Relaxed structures from a DFT study of the reaction O-HfI3* + H2O → O-HfI2(OH)* + HI (co-reactant's ligand exchange; following O-H* + HfI4 → O-HfI3* + HI; the grafted Hf is bonded to one O and one OH of the surface) on α-cristobalite SiO2(101) with 4.9 single silanols per nm²

They can include metastable forms and reference structures, such as a clean host or a free molecule. Learned potentials proposed many of the starting structures, and made any amorphous part.

A slab (H15HfI3O64Si32), relaxed in r2SCAN+rVV10 with the first 40 atoms held:
115
Lattice="12.8567 0 0 -2.0524 12.6918 0 0 0 22.5" pbc="T T F"
H 7.08 2.814 6
H 3.353 5.987 6
H -0.375 9.16 6
H 8.755 12.333 6
H 1.73 0.184 6.474
H 10.859 3.357 6.474
H 7.132 6.53 6.474
H 3.405 9.703 6.474
O 5.86 1.102 7.332
O 2.133 4.275 7.332
O 11.262 7.448 7.332
O 7.535 10.621 7.332
Si 6.589 2.542 7.355
Si 2.862 5.715 7.355
Si -0.866 8.888 7.355
Si 8.264 12.061 7.355
Si 2.254 0.295 7.843
O 9.267 0.518 7.774
Si 11.383 3.467 7.843
O 5.539 3.691 7.774
Si 7.656 6.64 7.843
O 1.812 6.864 7.774
Si 3.929 9.813 7.843
O 10.941 10.037 7.774
O 0 2.816 7.898
O 9.129 5.989 7.898
O 5.402 9.162 7.898
O 1.675 12.335 7.898
Si 5.232 0.017 8.345
O 2.383 1.84 8.29
Si 1.505 3.19 8.345
O 11.512 5.013 8.29
Si 10.634 6.363 8.345
O 7.785 8.186 8.29
Si 6.907 9.536 8.345
O 4.058 11.358 8.29
O 7.806 2.577 8.414
O 4.078 5.75 8.414
O 0.351 8.923 8.414
O 9.481 12.096 8.414
Si 1.644 8.062 8.845
Si 9.105 1.718 8.858
O 10.408 2.673 8.865
Si 5.378 4.896 8.857
O 6.682 5.847 8.863
O 2.951 9.016 8.867
Si 10.784 11.238 8.855
O -0.775 12.198 8.861
O 5.224 0.659 9.83
O 1.523 3.837 9.816
O 10.647 6.997 9.826
O 6.967 10.17 9.825
O 1.396 7.457 10.318
O 8.908 1.154 10.365
O 5.187 4.368 10.375
O 10.635 10.664 10.357
O 0.061 2.162 11.22
Si 0.84 3.581 11.247
O 5.497 8.481 11.186
Si 4.566 0.417 11.281
O 9.234 5.31 11.259
Si 9.994 6.745 11.277
Si 6.307 9.883 11.261
O 1.723 11.695 11.259
O -0.186 4.781 11.579
O 8.967 7.941 11.62
O 5.263 11.079 11.582
O 3.584 1.629 11.681
Si 1.906 7.647 11.837
Si 9.386 1.337 11.906
Si 5.654 4.569 11.916
Si 11.085 10.88 11.902
O 3.385 7.017 11.991
O 10.866 0.748 12.136
O 7.124 3.957 12.146
O 2.052 9.215 12.195
O -0.303 10.271 12.199
O 9.459 2.891 12.326
Si 4.893 7.488 12.312
O -1.658 12.45 12.266
O 5.763 0.382 12.377
Si 12.414 1.131 12.375
O 2.002 3.611 12.364
Si 8.674 4.301 12.406
O 5.755 6.126 12.357
O 11.164 6.78 12.391
O 7.429 9.887 12.416
Si 1.261 10.609 12.375
Si -0.393 5.888 12.747
Si 5.027 12.212 12.7
O 8.354 0.49 12.841
Si 3.327 2.793 12.788
O 0.895 6.869 12.829
Si 8.783 9.061 12.787
O 10.01 10.112 12.82
O 4.603 3.781 12.856
O 5.008 8.377 13.678
O -0.221 1.839 13.825
O 1.693 11.214 13.817
O 8.874 5.009 13.858
H 4.927 10.424 14.07
O 4.643 11.36 14.096
H 0.645 1.72 14.239
O 2.941 2.174 14.234
H 9.773 5.014 14.213
O -0.736 5.152 14.154
O 8.651 8.371 14.238
H -0.395 4.261 14.29
H 8.516 7.419 14.279
H 4.663 8.056 14.52
H 3.64 2.005 14.883
Hf 2.702 11.623 15.391
I 5.973 1.379 15.848
I 3.576 9.389 16.695
I 0.546 12.127 16.958

A slab (H15HfI3O64Si32), relaxed in r2SCAN+rVV10 with the first 40 atoms held:
115
Lattice="12.8567 0 0 -2.0524 12.6918 0 0 0 22.5" pbc="T T F"
H 7.08 2.814 6
H 3.353 5.987 6
H -0.375 9.16 6
H 8.755 12.333 6
H 1.73 0.184 6.474
H 10.859 3.357 6.474
H 7.132 6.53 6.474
H 3.405 9.703 6.474
O 5.86 1.102 7.332
O 2.133 4.275 7.332
O 11.262 7.448 7.332
O 7.535 10.621 7.332
Si 6.589 2.542 7.355
Si 2.862 5.715 7.355
Si -0.866 8.888 7.355
Si 8.264 12.061 7.355
Si 2.254 0.295 7.843
O 9.267 0.518 7.774
Si 11.383 3.467 7.843
O 5.539 3.691 7.774
Si 7.656 6.64 7.843
O 1.812 6.864 7.774
Si 3.929 9.813 7.843
O 10.941 10.037 7.774
O 0 2.816 7.898
O 9.129 5.989 7.898
O 5.402 9.162 7.898
O 1.675 12.335 7.898
Si 5.232 0.017 8.345
O 2.383 1.84 8.29
Si 1.505 3.19 8.345
O 11.512 5.013 8.29
Si 10.634 6.363 8.345
O 7.785 8.186 8.29
Si 6.907 9.536 8.345
O 4.058 11.358 8.29
O 7.806 2.577 8.414
O 4.078 5.75 8.414
O 0.351 8.923 8.414
O 9.481 12.096 8.414
Si 1.65 8.064 8.848
Si 9.104 1.717 8.857
O 10.407 2.672 8.865
Si 5.379 4.894 8.853
O 6.681 5.849 8.863
O 2.951 9.022 8.864
Si 10.782 11.237 8.856
O -0.776 12.197 8.862
O 5.218 0.667 9.826
O 1.507 3.829 9.821
O 10.648 6.999 9.826
O 6.946 10.2 9.811
O 1.455 7.464 10.334
O 8.903 1.144 10.359
O 5.198 4.341 10.36
O 10.62 10.657 10.357
O 5.473 8.512 11.161
Si 6.262 9.924 11.236
Si 4.542 0.455 11.273
O 0.041 2.186 11.265
Si 0.83 3.601 11.263
O 9.224 5.326 11.267
Si 9.987 6.756 11.274
O 1.679 11.745 11.26
O -0.182 4.818 11.585
O 8.958 7.958 11.604
O 5.218 11.113 11.574
O 3.573 1.684 11.65
Si 9.378 1.333 11.899
Si 5.673 4.571 11.894
Si 1.936 7.698 11.862
Si 11.07 10.873 11.902
O 10.852 0.732 12.137
O 3.415 7.102 12.104
O 7.134 3.946 12.152
O 2.055 9.274 12.183
O -0.319 10.269 12.199
O 9.476 2.892 12.3
O 5.806 6.139 12.267
Si 4.956 7.505 12.33
O -1.677 12.442 12.259
O 5.734 0.425 12.377
Si 12.397 1.123 12.392
O 1.994 3.645 12.377
Si 8.685 4.295 12.406
O 11.15 6.806 12.398
O 7.404 9.945 12.378
Si 1.238 10.65 12.378
Si -0.387 5.935 12.745
Si 8.73 9.089 12.746
Si 4.991 12.245 12.698
O 8.33 0.509 12.835
Si 3.331 2.833 12.78
O 4.604 3.827 12.846
O 0.893 6.923 12.824
O 9.997 10.09 12.826
O 5.172 8.281 13.751
O 1.65 11.264 13.817
O -0.247 1.789 13.86
O 8.915 4.978 13.865
H 4.878 10.485 14.132
O 4.592 11.417 14.097
O 2.983 2.191 14.223
H 9.811 4.917 14.222
O -0.731 5.217 14.162
H 6.037 8.176 14.171
O 8.368 8.387 14.167
H 0.597 1.624 14.299
H -0.287 4.388 14.372
H 8.78 7.542 14.375
H 3.689 2.09 14.879
Hf 2.627 11.71 15.408
I 5.967 1.429 15.896
I 3.503 9.515 16.707
I 0.428 12.264 16.904

A slab (H15HfI3O64Si32), relaxed in r2SCAN+rVV10 with the first 40 atoms held:
115
Lattice="12.8567 0 0 -2.0524 12.6918 0 0 0 22.5" pbc="T T F"
H 7.08 2.814 6
H 3.353 5.987 6
H -0.375 9.16 6
H 8.755 12.333 6
H 1.73 0.184 6.474
H 10.859 3.357 6.474
H 7.132 6.53 6.474
H 3.405 9.703 6.474
O 5.86 1.102 7.332
O 2.133 4.275 7.332
O 11.262 7.448 7.332
O 7.535 10.621 7.332
Si 6.589 2.542 7.355
Si 2.862 5.715 7.355
Si -0.866 8.888 7.355
Si 8.264 12.061 7.355
Si 2.254 0.295 7.843
O 9.267 0.518 7.774
Si 11.383 3.467 7.843
O 5.539 3.691 7.774
Si 7.656 6.64 7.843
O 1.812 6.864 7.774
Si 3.929 9.813 7.843
O 10.941 10.037 7.774
O 0 2.816 7.898
O 9.129 5.989 7.898
O 5.402 9.162 7.898
O 1.675 12.335 7.898
Si 5.232 0.017 8.345
O 2.383 1.84 8.29
Si 1.505 3.19 8.345
O 11.512 5.013 8.29
Si 10.634 6.363 8.345
O 7.785 8.186 8.29
Si 6.907 9.536 8.345
O 4.058 11.358 8.29
O 7.806 2.577 8.414
O 4.078 5.75 8.414
O 0.351 8.923 8.414
O 9.481 12.096 8.414
Si 9.106 1.719 8.857
O 10.407 2.675 8.862
Si 5.379 4.897 8.857
O 6.682 5.849 8.862
Si 1.653 8.066 8.852
O 2.952 9.024 8.862
Si 10.774 11.236 8.851
O -0.775 12.187 8.865
O 5.235 0.634 9.84
O 1.511 3.823 9.83
O 10.663 7.009 9.818
O 6.959 10.157 9.82
O 10.518 10.66 10.336
O 8.921 1.163 10.363
O 5.189 4.388 10.382
O 1.496 7.482 10.351
O 9.16 5.365 11.217
Si 9.951 6.779 11.239
Si 6.235 9.997 11.24
Si 4.561 0.45 11.294
O 0.06 2.171 11.268
Si 0.834 3.595 11.274
O 5.382 8.614 11.283
O 1.621 11.787 11.299
O 5.266 11.265 11.436
O 8.931 7.999 11.525
O 3.626 1.727 11.612
O -0.187 4.808 11.596
Si 9.367 1.387 11.908
Si 5.636 4.626 11.923
Si 1.893 7.75 11.899
Si 10.995 10.851 11.87
O -0.398 10.202 12.049
O 10.838 0.789 12.179
O 7.099 4.015 12.194
O 1.997 9.331 12.209
O 9.457 2.957 12.276
O 5.748 6.201 12.311
O 3.365 7.181 12.257
O -1.721 12.413 12.252
O 5.713 0.394 12.432
Si 12.398 1.122 12.401
O 1.987 3.635 12.408
Si 8.659 4.352 12.388
O 11.09 6.792 12.386
Si 4.909 7.569 12.423
O 7.375 9.98 12.384
Si 1.113 10.675 12.358
Si -0.435 5.941 12.732
Si 8.682 9.082 12.707
Si 5.022 12.254 12.698
O 8.303 0.603 12.843
Si 3.337 2.821 12.773
O 0.818 6.959 12.805
O 9.956 10.069 12.836
O 4.569 3.866 12.867
O 8.923 5.069 13.829
O 1.296 11.361 13.818
O -0.2 1.776 13.867
O 5.23 8.298 13.898
O 4.865 11.293 13.987
H 6.176 8.223 14.142
O 8.285 8.281 14.069
H 0.704 1.724 14.205
O 3 2.102 14.189
H 9.825 5.006 14.175
O -0.779 5.239 14.159
H 8.65 7.397 14.207
H -0.323 4.424 14.391
H 3.561 1.386 14.505
H 1.213 10.802 14.6
Hf 4.435 10.103 15.424
I 2.3 8.391 15.699
I 6.576 9.465 16.917
I 3.36 12.081 16.957

A slab (H15HfI3O64Si32), relaxed in r2SCAN+rVV10 with the first 40 atoms held:
115
Lattice="12.8567 0 0 -2.0524 12.6918 0 0 0 22.5" pbc="T T F"
H 7.08 2.814 6
H 3.353 5.987 6
H -0.375 9.16 6
H 8.755 12.333 6
H 1.73 0.184 6.474
H 10.859 3.357 6.474
H 7.132 6.53 6.474
H 3.405 9.703 6.474
O 5.86 1.102 7.332
O 2.133 4.275 7.332
O 11.262 7.448 7.332
O 7.535 10.621 7.332
Si 6.589 2.542 7.355
Si 2.862 5.715 7.355
Si -0.866 8.888 7.355
Si 8.264 12.061 7.355
Si 2.254 0.294 7.843
O 9.266 0.518 7.774
Si 11.383 3.467 7.843
O 5.539 3.691 7.774
Si 7.656 6.64 7.843
O 1.812 6.864 7.774
Si 3.929 9.813 7.843
O 10.942 10.037 7.774
O 0 2.816 7.898
O 9.129 5.989 7.898
O 5.402 9.162 7.898
O 1.675 12.335 7.898
Si 5.232 0.017 8.345
O 2.383 1.84 8.29
Si 1.505 3.19 8.345
O 11.512 5.013 8.29
Si 10.634 6.363 8.345
O 7.785 8.186 8.29
Si 6.907 9.536 8.345
O 4.058 11.358 8.29
O 7.806 2.577 8.414
O 4.078 5.75 8.414
O 0.351 8.923 8.414
O 9.48 12.096 8.414
Si 1.65 8.063 8.849
Si 9.104 1.717 8.855
O 10.407 2.672 8.866
Si 5.379 4.894 8.853
O 6.681 5.849 8.863
O 2.951 9.022 8.863
Si 10.782 11.237 8.855
O -0.776 12.197 8.862
O 5.225 0.67 9.824
O 1.505 3.827 9.824
O 10.641 6.995 9.83
O 6.948 10.203 9.81
O 1.46 7.465 10.335
O 8.9 1.136 10.353
O 5.198 4.338 10.359
O 10.624 10.654 10.355
O 5.487 8.51 11.163
Si 6.267 9.925 11.236
Si 4.548 0.459 11.27
O 0.034 2.201 11.281
Si 0.834 3.609 11.271
O 9.23 5.333 11.293
Si 9.991 6.763 11.286
O 1.685 11.75 11.254
O 3.58 1.689 11.647
O -0.166 4.835 11.597
O 8.969 7.97 11.62
O 5.218 11.109 11.575
Si 9.386 1.323 11.889
Si 5.683 4.564 11.89
Si 1.951 7.704 11.859
Si 11.085 10.879 11.895
O 10.858 0.714 12.115
O 7.141 3.929 12.136
O 3.429 7.102 12.099
O 2.075 9.281 12.175
O -0.306 10.269 12.193
O -1.658 12.45 12.243
O 9.49 2.883 12.28
O 5.82 6.132 12.26
Si 4.971 7.499 12.329
O 5.738 0.427 12.376
Si 12.397 1.119 12.391
O 2.002 3.646 12.383
Si 8.69 4.279 12.41
O 11.161 6.818 12.404
O 7.41 9.955 12.377
Si 1.251 10.653 12.371
Si 4.996 12.246 12.695
O 8.338 0.505 12.832
Si 3.341 2.833 12.781
O 4.614 3.826 12.847
Si -0.373 5.955 12.753
O 0.909 6.942 12.83
Si 8.741 9.111 12.751
O 10.012 10.106 12.827
O 5.187 8.265 13.755
O 1.657 11.266 13.813
O -0.269 1.758 13.872
O 8.901 4.921 13.887
H 4.892 10.496 14.144
O 4.597 11.424 14.098
O 3.007 2.182 14.223
O -0.713 5.257 14.18
H 6.05 8.153 14.178
O 8.37 8.442 14.185
H 0.556 1.566 14.334
H 9.793 4.865 14.252
H -0.189 4.5 14.458
H 8.901 7.709 14.508
H 3.715 2.106 14.879
Hf 2.634 11.719 15.401
I 5.98 1.435 15.899
I 3.51 9.525 16.704
I 0.431 12.267 16.896

A slab (H15HfI3O64Si32), relaxed in r2SCAN+rVV10 with the first 40 atoms held:
115
Lattice="12.8567 0 0 -2.0524 12.6918 0 0 0 27.5" pbc="T T F"
H 7.08 2.814 6
H 3.353 5.987 6
H -0.375 9.16 6
H 8.755 12.333 6
H 1.73 0.184 6.474
H 10.859 3.357 6.474
H 7.132 6.53 6.474
H 3.405 9.703 6.474
O 5.86 1.102 7.332
O 2.133 4.275 7.332
O 11.262 7.448 7.332
O 7.535 10.621 7.332
Si 6.589 2.542 7.355
Si 2.862 5.715 7.355
Si -0.866 8.888 7.355
Si 8.264 12.061 7.355
Si 2.254 0.295 7.843
O 9.267 0.518 7.773
Si 11.383 3.467 7.843
O 5.539 3.691 7.773
Si 7.656 6.64 7.843
O 1.812 6.864 7.773
Si 3.929 9.813 7.843
O 10.941 10.037 7.773
O 0 2.816 7.898
O 9.129 5.989 7.898
O 5.402 9.162 7.898
O 1.675 12.335 7.898
Si 5.232 0.017 8.345
O 2.383 1.84 8.29
Si 1.505 3.19 8.345
O 11.512 5.013 8.29
Si 10.634 6.363 8.345
O 7.785 8.186 8.29
Si 6.907 9.536 8.345
O 4.058 11.358 8.29
O 7.806 2.577 8.414
O 4.078 5.75 8.414
O 0.351 8.923 8.414
O 9.481 12.096 8.414
Si 1.644 8.062 8.845
Si 9.105 1.718 8.858
O 10.408 2.672 8.865
Si 5.378 4.895 8.857
O 6.682 5.847 8.863
O 2.951 9.016 8.866
Si 10.784 11.238 8.855
O -0.775 12.198 8.861
O 5.225 0.66 9.829
O 1.523 3.836 9.816
O 10.647 6.997 9.827
O 6.967 10.171 9.825
O 1.397 7.457 10.319
O 8.907 1.153 10.365
O 5.186 4.367 10.374
O 10.635 10.662 10.356
O 0.062 2.162 11.223
O 5.504 8.477 11.186
Si 4.568 0.415 11.28
Si 0.842 3.58 11.25
O 9.24 5.307 11.262
Si 9.997 6.743 11.279
Si 6.31 9.881 11.262
O 1.727 11.692 11.255
O -0.182 4.781 11.584
O 8.968 7.937 11.624
O 5.263 11.075 11.584
O 3.585 1.625 11.681
Si 1.911 7.647 11.837
Si 9.388 1.333 11.905
Si 5.657 4.565 11.913
Si 11.089 10.878 11.9
O 3.389 7.016 11.989
O 10.868 0.743 12.13
O 7.127 3.952 12.137
O 2.058 9.214 12.196
O -0.299 10.267 12.194
O 9.463 2.887 12.327
Si 4.897 7.484 12.311
O -1.654 12.447 12.264
O 5.765 0.38 12.377
Si 12.415 1.127 12.374
O 2.005 3.608 12.366
Si 8.677 4.296 12.405
O 5.759 6.121 12.355
O 11.169 6.781 12.391
O 7.433 9.887 12.415
Si 1.264 10.607 12.373
Si -0.389 5.891 12.749
Si 5.029 12.209 12.7
O 8.356 0.486 12.841
Si 3.331 2.79 12.789
O 0.901 6.87 12.83
Si 8.786 9.06 12.789
O 10.015 10.11 12.82
O 4.608 3.777 12.855
O 5.014 8.369 13.679
O -0.224 1.829 13.827
O 1.692 11.216 13.815
O 8.866 5.001 13.86
H 4.933 10.426 14.077
O 4.644 11.361 14.097
H 0.636 1.7 14.248
O 2.95 2.171 14.236
H 9.763 5.01 14.221
O -0.732 5.16 14.159
O 8.658 8.376 14.242
H -0.379 4.274 14.305
H 8.497 7.429 14.287
H 4.657 8.052 14.517
H 3.651 2.011 14.884
Hf 2.699 11.624 15.389
I 5.975 1.376 15.854
I 3.569 9.385 16.689
I 0.543 12.126 16.956

A slab (H17HfI3O65Si32), relaxed in r2SCAN+rVV10 with the first 40 atoms held:
118
Lattice="12.8567 0 0 -2.0524 12.6918 0 0 0 27.5" pbc="T T F"
H 7.08 2.814 6
H 3.353 5.987 6
H -0.375 9.16 6
H 8.755 12.333 6
H 1.73 0.184 6.474
H 10.859 3.357 6.474
H 7.132 6.53 6.474
H 3.405 9.703 6.474
O 5.86 1.102 7.332
O 2.133 4.275 7.332
O 11.262 7.448 7.332
O 7.535 10.621 7.332
Si 6.589 2.542 7.355
Si 2.862 5.715 7.355
Si -0.866 8.888 7.355
Si 8.264 12.061 7.355
Si 2.254 0.295 7.843
O 9.267 0.518 7.773
Si 11.383 3.467 7.843
O 5.539 3.691 7.773
Si 7.656 6.64 7.843
O 1.812 6.864 7.773
Si 3.929 9.813 7.843
O 10.941 10.037 7.773
O 0 2.816 7.898
O 9.129 5.989 7.898
O 5.402 9.162 7.898
O 1.675 12.335 7.898
Si 5.232 0.017 8.345
O 2.383 1.84 8.29
Si 1.505 3.19 8.345
O 11.512 5.013 8.29
Si 10.634 6.363 8.345
O 7.785 8.186 8.29
Si 6.907 9.536 8.345
O 4.058 11.358 8.29
O 7.806 2.577 8.414
O 4.078 5.75 8.414
O 0.351 8.923 8.414
O 9.481 12.096 8.414
Si 5.38 4.896 8.842
Si 10.774 11.237 8.848
Si 9.105 1.721 8.852
O 10.411 2.672 8.864
O 6.682 5.848 8.863
Si 1.65 8.063 8.853
O 2.95 9.022 8.863
O -0.774 12.188 8.867
O 5.247 0.639 9.842
O 1.535 3.783 9.846
O 10.691 7.008 9.819
O 6.938 10.169 9.825
O 5.189 4.322 10.336
O 1.466 7.467 10.342
O 10.52 10.664 10.334
O 8.901 1.173 10.357
O 9.313 5.291 11.229
Si 4.646 0.389 11.319
Si 0.923 3.543 11.317
Si 10.06 6.727 11.27
O 5.495 8.522 11.273
Si 6.308 9.921 11.287
O 1.8 11.67 11.299
O 0.152 2.119 11.358
O 9.002 7.891 11.618
O 5.315 11.139 11.637
O 3.64 1.595 11.714
O -0.096 4.742 11.661
Si 5.764 4.538 11.832
Si 11.08 10.779 11.844
Si 9.436 1.337 11.876
Si 1.99 7.644 11.866
O -0.296 10.139 11.893
O 10.901 0.671 12.014
O 7.224 3.877 11.99
O 3.467 7.021 12.051
O 5.898 6.097 12.225
O 2.104 9.214 12.247
O 9.596 2.888 12.318
Si 1.207 10.552 12.303
O -1.644 12.327 12.312
O 5.82 0.398 12.43
Si 12.43 1.013 12.39
O 2.106 3.571 12.423
Si 8.752 4.264 12.352
O 11.226 6.751 12.388
Si 4.998 7.433 12.368
O 7.495 9.909 12.381
Si 3.469 2.795 12.785
O 4.741 3.779 12.824
Si -0.319 5.889 12.788
O 0.97 6.861 12.84
Si 8.787 9.018 12.765
O 10.094 9.968 12.83
Si 5.102 12.243 12.799
O 8.404 0.579 12.854
O 8.951 4.905 13.833
O 1.225 11.164 13.802
O -0.231 1.521 13.932
O 5.264 7.983 13.871
H 8.643 5.805 13.999
H 12.402 2.431 14.159
O -0.556 5.162 14.22
O 8.527 8.264 14.182
H 4.697 8.671 14.245
O 4.934 11.428 14.183
O 3.294 2.226 14.311
H 7.626 8.339 14.517
H 11.43 5.286 14.611
H 4.097 2.132 14.844
H 2.327 1.147 15.035
H 4.556 11.858 14.961
H 0.943 0.421 15.151
O 1.86 0.383 15.472
Hf 0.985 11.224 15.676
I 2.504 9.001 16.259
I -1.421 10.135 16.348
I 4.916 0.32 16.763

A slab (H17HfI3O65Si32), relaxed in r2SCAN+rVV10 with the first 40 atoms held:
118
Lattice="12.8567 0 0 -2.0524 12.6918 0 0 0 27.5" pbc="T T F"
H 7.08 2.814 6
H 3.353 5.987 6
H -0.375 9.16 6
H 8.755 12.333 6
H 1.73 0.184 6.474
H 10.859 3.357 6.474
H 7.132 6.53 6.474
H 3.405 9.703 6.474
O 5.86 1.102 7.332
O 2.133 4.275 7.332
O 11.262 7.448 7.332
O 7.535 10.621 7.332
Si 6.589 2.542 7.355
Si 2.862 5.715 7.355
Si -0.866 8.888 7.355
Si 8.264 12.061 7.355
Si 2.254 0.295 7.843
O 9.267 0.518 7.773
Si 11.383 3.467 7.843
O 5.539 3.691 7.773
Si 7.656 6.64 7.843
O 1.812 6.864 7.773
Si 3.929 9.813 7.843
O 10.941 10.037 7.773
O 0 2.816 7.898
O 9.129 5.989 7.898
O 5.402 9.162 7.898
O 1.675 12.335 7.898
Si 5.232 0.017 8.345
O 2.383 1.84 8.29
Si 1.505 3.19 8.345
O 11.512 5.013 8.29
Si 10.634 6.363 8.345
O 7.785 8.186 8.29
Si 6.907 9.536 8.345
O 4.058 11.358 8.29
O 7.806 2.577 8.414
O 4.078 5.75 8.414
O 0.351 8.923 8.414
O 9.481 12.096 8.414
Si 5.375 4.893 8.85
Si 1.647 8.063 8.843
Si 10.776 11.24 8.844
Si 9.106 1.721 8.851
O 10.41 2.674 8.864
O 6.682 5.844 8.865
O 2.951 9.019 8.867
O -0.77 12.186 8.866
O 5.269 0.632 9.837
O 1.557 3.818 9.833
O 10.686 6.982 9.834
O 6.938 10.146 9.846
O 5.154 4.328 10.346
O 1.43 7.449 10.318
O 10.527 10.677 10.332
O 8.917 1.157 10.352
O 0.223 2.054 11.224
Si 4.689 0.333 11.309
Si 0.96 3.492 11.293
O 9.337 5.25 11.268
Si 10.1 6.675 11.304
O 5.623 8.392 11.272
Si 6.376 9.823 11.325
O 1.91 11.583 11.297
O 3.636 1.486 11.706
O -0.102 4.632 11.708
O 9.055 7.841 11.694
Si 5.741 4.447 11.849
Si 2.009 7.584 11.818
O -0.248 10.135 11.821
Si -1.717 10.805 11.82
O 5.331 10.981 11.761
Si 9.485 1.305 11.863
O 7.218 3.813 11.909
O 3.486 6.939 11.914
O 10.964 0.673 11.979
O 2.132 9.137 12.245
Si 12.498 1.028 12.342
O 9.582 2.844 12.343
O 5.847 5.986 12.347
Si 4.988 7.357 12.34
Si 1.252 10.486 12.286
O -1.57 12.342 12.299
O 5.895 0.376 12.387
O 2.141 3.502 12.401
Si 8.723 4.214 12.357
O 11.29 6.685 12.397
O 7.559 9.823 12.423
O 8.492 0.473 12.828
Si 3.463 2.667 12.799
O 4.762 3.618 12.832
Si -0.263 5.815 12.8
O 1.03 6.784 12.814
Si 8.9 9.004 12.812
O 10.166 10.005 12.822
Si 5.149 12.207 12.793
O -0.14 1.659 13.823
O 5.057 8.14 13.762
O 1.25 11.062 13.797
O 8.804 4.829 13.85
H 12.35 2.526 14.03
H 8.553 5.745 14.009
O -0.436 5.066 14.228
O 3.314 2.03 14.299
O 8.747 8.316 14.273
O 4.832 11.678 14.308
H 4.626 7.784 14.543
H 2.415 1.831 14.599
H 5.068 10.777 14.557
H 9.444 8.518 14.909
H -0.517 5.609 15.017
H 4.333 0.745 15.159
H 3.481 12.378 15.178
O 2.627 12.631 15.605
Hf 1.191 10.951 15.692
I -0.574 8.785 15.769
I 1.551 0.058 16.844
I 3.282 9.564 16.824

A slab (H17HfI3O65Si32), relaxed in r2SCAN+rVV10 with the first 40 atoms held:
118
Lattice="12.8567 0 0 -2.0524 12.6918 0 0 0 27.5" pbc="T T F"
H 7.08 2.814 6
H 3.353 5.987 6
H -0.375 9.16 6
H 8.755 12.333 6
H 1.73 0.184 6.474
H 10.859 3.357 6.474
H 7.132 6.53 6.474
H 3.405 9.703 6.474
O 5.86 1.102 7.332
O 2.133 4.275 7.332
O 11.262 7.448 7.332
O 7.535 10.621 7.332
Si 6.589 2.542 7.355
Si 2.862 5.715 7.355
Si -0.866 8.888 7.355
Si 8.264 12.061 7.355
Si 2.254 0.295 7.843
O 9.267 0.518 7.773
Si 11.383 3.467 7.843
O 5.539 3.691 7.773
Si 7.656 6.64 7.843
O 1.812 6.864 7.773
Si 3.929 9.813 7.843
O 10.941 10.037 7.773
O 0 2.816 7.898
O 9.129 5.989 7.898
O 5.402 9.162 7.898
O 1.675 12.335 7.898
Si 5.232 0.017 8.345
O 2.383 1.84 8.29
Si 1.505 3.19 8.345
O 11.512 5.013 8.29
Si 10.634 6.363 8.345
O 7.785 8.186 8.29
Si 6.907 9.536 8.345
O 4.058 11.358 8.29
O 7.806 2.577 8.414
O 4.078 5.75 8.414
O 0.351 8.923 8.414
O 9.481 12.096 8.414
Si 1.65 8.061 8.848
Si 9.107 1.721 8.854
O 10.407 2.677 8.864
Si 5.377 4.89 8.851
O 6.677 5.85 8.863
O 2.951 9.02 8.863
Si 10.785 11.237 8.861
O -0.776 12.2 8.86
O 5.211 0.671 9.822
O 1.504 3.87 9.8
O 10.64 7.015 9.821
O 6.92 10.187 9.82
O 5.194 4.293 10.342
O 1.466 7.441 10.327
O 8.927 1.158 10.362
O 10.651 10.669 10.371
O 0.036 2.249 11.242
Si 0.812 3.671 11.236
Si 4.524 0.509 11.273
O 9.138 5.422 11.261
Si 9.951 6.824 11.262
O 5.419 8.61 11.286
Si 6.238 10.007 11.263
O 1.647 11.813 11.309
O -0.208 4.886 11.545
O 5.233 11.241 11.55
O 3.562 1.759 11.605
O 8.957 8.062 11.569
Si 9.396 1.413 11.894
Si 5.654 4.558 11.873
Si 1.909 7.73 11.858
Si 11.079 10.928 11.921
O 5.789 6.145 12.143
O 2.029 9.315 12.094
O 10.859 0.815 12.184
O 9.496 2.985 12.234
O 7.115 3.951 12.17
O 3.38 7.125 12.163
O -1.683 12.508 12.232
O 1.982 3.745 12.342
Si 4.933 7.487 12.343
O -0.32 10.341 12.289
O 5.718 0.508 12.373
Si 12.413 1.198 12.391
Si 8.659 4.356 12.392
O 11.104 6.847 12.398
O 7.389 10.032 12.394
Si 1.253 10.693 12.421
Si -0.424 5.98 12.725
Si 8.718 9.165 12.737
Si 4.995 12.364 12.686
O 8.328 0.633 12.845
Si 3.286 2.881 12.751
O 0.845 6.984 12.823
O 9.984 10.164 12.841
O 4.578 3.855 12.852
O -0.182 1.879 13.843
O 8.895 5.017 13.859
O 5.151 8.051 13.868
O 1.754 11.234 13.861
O -0.753 5.23 14.13
O 8.333 8.426 14.133
O 4.67 11.567 14.111
H 0.732 1.852 14.169
O 2.829 2.222 14.152
H 9.797 4.971 14.205
H 6.048 8.196 14.207
H -0.36 4.364 14.291
H 8.767 7.596 14.356
H 3.84 8.577 14.647
H 5.407 11.351 14.72
H 3.474 1.811 14.757
O 2.945 8.925 14.917
Hf 2.824 11.093 15.487
H 2.629 8.373 15.644
I 5.098 1.027 16.364
I 5.154 10.291 17.006
I 0.879 10.291 17.218
